Relaxed crystal structures

MgBeH4 (Ama2), relaxed in r2SCAN:
{"group": "Ama2", "cell": {"a": 6.421, "b": 6.364, "c": 5.843}, "sites": [["Mg", "4a", 0, 0, 0], ["Be", "4b", 0.25, 0.2276, 0.3649], ["H", "4b", 0.25, 0.076, 0.1833], ["H", "4b", 0.25, 0.4471, 0.2915], ["H", "8c", 0.0654, 0.2109, 0.4968]]}

LiMgAlH6 (P42nm), relaxed in r2SCAN:
{"group": "P4_2nm", "cell": {"a": 4.335, "c": 8.482}, "sites": [["Al", "2a", 0, 0, 0], ["Mg", "2a", 0, 0, 0.3361], ["Li", "2a", 0, 0, 0.6691], ["H", "4c", 0.1895, 0.1895, 0.1522], ["H", "4c", 0.2166, 0.2166, 0.4997], ["H", "4c", 0.1887, 0.1887, 0.848]]}

LiMgH2(BH4) (P-42m), relaxed in r2SCAN:
{"group": "P-42m", "cell": {"a": 3.77, "c": 5.917}, "sites": [["Mg", "1a", 0, 0, 0], ["Li", "1b", 0.5, 0.5, 0.5], ["B", "1c", 0, 0, 0.5], ["H", "2e", 0.5, 0, 0], ["H", "4n", 0.1806, 0.1806, 0.3753]]}

LiMgH2(BH4) (C2), relaxed in r2SCAN:
{"group": "C2", "cell": {"a": 3.747, "b": 11.929, "c": 3.615, "beta": 90.87}, "sites": [["Li", "2a", 0, 0, 0], ["Mg", "2b", 0, 0.6381, 0.5], ["B", "2b", 0, 0.8396, 0.5], ["H", "2a", 0, 0.5719, 0], ["H", "2b", 0, 0.0988, 0.5], ["H", "4c", 0.1769, 0.7833, 0.7179], ["H", "4c", 0.2152, 0.8938, 0.3295]]}

LiMgAlH6 (R3), relaxed in r2SCAN:
{"group": "R3", "cell": {"a": 4.712, "c": 13.007}, "sites": [["Al", "3a", 0, 0, 0], ["Mg", "3a", 0, 0, 0.5059], ["Li", "3a", 0, 0, 0.3026], ["H", "9b", 0.2741, 0.3327, 0.0704], ["H", "9b", 0.7141, 0.6933, 0.9185]]}

LiMgAlH6 (P21), relaxed in r2SCAN:
{"group": "P2_1", "cell": {"a": 5.349, "b": 4.303, "c": 7.142, "beta": 102.66}, "sites": [["Mg", "2a", 0.2424, 0, 0.009], ["Al", "2a", 0.4392, 0.0304, 0.6592], ["Li", "2a", 0.0005, 0.0256, 0.3402], ["H", "2a", 0.2484, 0.2435, 0.7799], ["H", "2a", 0.6974, 0.2489, 0.759], ["H", "2a", 0.5126, 0.2968, 0.1305], ["H", "2a", 0.0065, 0.2186, 0.1142], ["H", "2a", 0.3725, 0.2832, 0.4552], ["H", "2a", 0.8219, 0.3252, 0.4433]]}

LiMgAlH6 (P21), relaxed in r2SCAN:
{"group": "P2_1", "cell": {"a": 4.904, "b": 4.577, "c": 8.278, "beta": 121.18}, "sites": [["Al", "2a", 0.2565, 0, 0.0018], ["Mg", "2a", 0.3762, 0.5384, 0.3697], ["Li", "2a", 0.8909, 0.9682, 0.3842], ["H", "2a", 0.6004, 0.2133, 0.0813], ["H", "2a", 0.1057, 0.2925, 0.0846], ["H", "2a", 0.4222, 0.8354, 0.2114], ["H", "2a", 0.0747, 0.1617, 0.791], ["H", "2a", 0.2123, 0.2471, 0.4581], ["H", "2a", 0.7017, 0.257, 0.4541]]}

LiMgAlH6 (P2), relaxed in r2SCAN:
{"group": "P2", "cell": {"a": 4.628, "b": 8.011, "c": 4.357, "beta": 89.81}, "sites": [["Al", "1a", 0, 0, 0], ["Al", "1d", 0.5, 0.4894, 0.5], ["Mg", "1a", 0, 0.3519, 0], ["Mg", "1c", 0.5, 0.7993, 0], ["Li", "1b", 0, 0.6927, 0.5], ["Li", "1d", 0.5, 0.1343, 0.5], ["H", "2e", 0.1532, 0.156, 0.2177], ["H", "2e", 0.159, 0.8432, 0.2224], ["H", "2e", 0.6941, -0.0182, 0.2253], ["H", "2e", 0.1954, 0.5055, 0.2677], ["H", "2e", 0.6601, 0.3381, 0.2796], ["H", "2e", 0.6623, 0.6445, 0.2802]]}

LiMgH2(BH4) (P-1), relaxed in r2SCAN:
{"group": "P-1", "cell": {"a": 7.508, "b": 3.677, "c": 6.327, "alpha": 88.59, "beta": 108.33, "gamma": 89.18}, "sites": [["Mg", "2i", 0.1692, 0.2405, 0.1257], ["Li", "2i", 0.6388, 0.2601, 0.1581], ["B", "2i", 0.2484, 0.2111, 0.522], ["H", "2i", 0.1095, 0.7486, 1.0082], ["H", "2i", 0.6216, 0.7423, 0.9624], ["H", "2i", 0.1295, 0.424, 0.4033], ["H", "2i", 0.3054, -0.0122, 0.4166], ["H", "2i", 0.1696, 0.0497, 0.6351], ["H", "2i", 0.3849, 0.3778, 0.6249]]}

LiMgAlH6 (P-421m), relaxed in r2SCAN:
{"group": "P-42_1m", "cell": {"a": 4.358, "c": 8.567}, "sites": [["Al", "2c", 0, 0.5, 0.2436], ["Mg", "2c", 0, 0.5, 0.592], ["Li", "2c", 0, 0.5, 0.9278], ["H", "4e", 0.186, 0.686, 0.4087], ["H", "4e", 0.2197, 0.7197, 0.7421], ["H", "4e", 0.1943, 0.6943, 0.1069]]}

MgCuAlH6 (P42nm), relaxed in r2SCAN:
{"group": "P4_2nm", "cell": {"a": 4.321, "c": 8.256}, "sites": [["Al", "2a", 0, 0, 0], ["Mg", "2a", 0, 0, 0.3395], ["Cu", "2a", 0, 0, 0.6742], ["H", "4c", 0.2015, 0.2015, 0.1535], ["H", "4c", 0.2119, 0.2119, 0.5131], ["H", "4c", 0.1864, 0.1864, 0.8384]]}
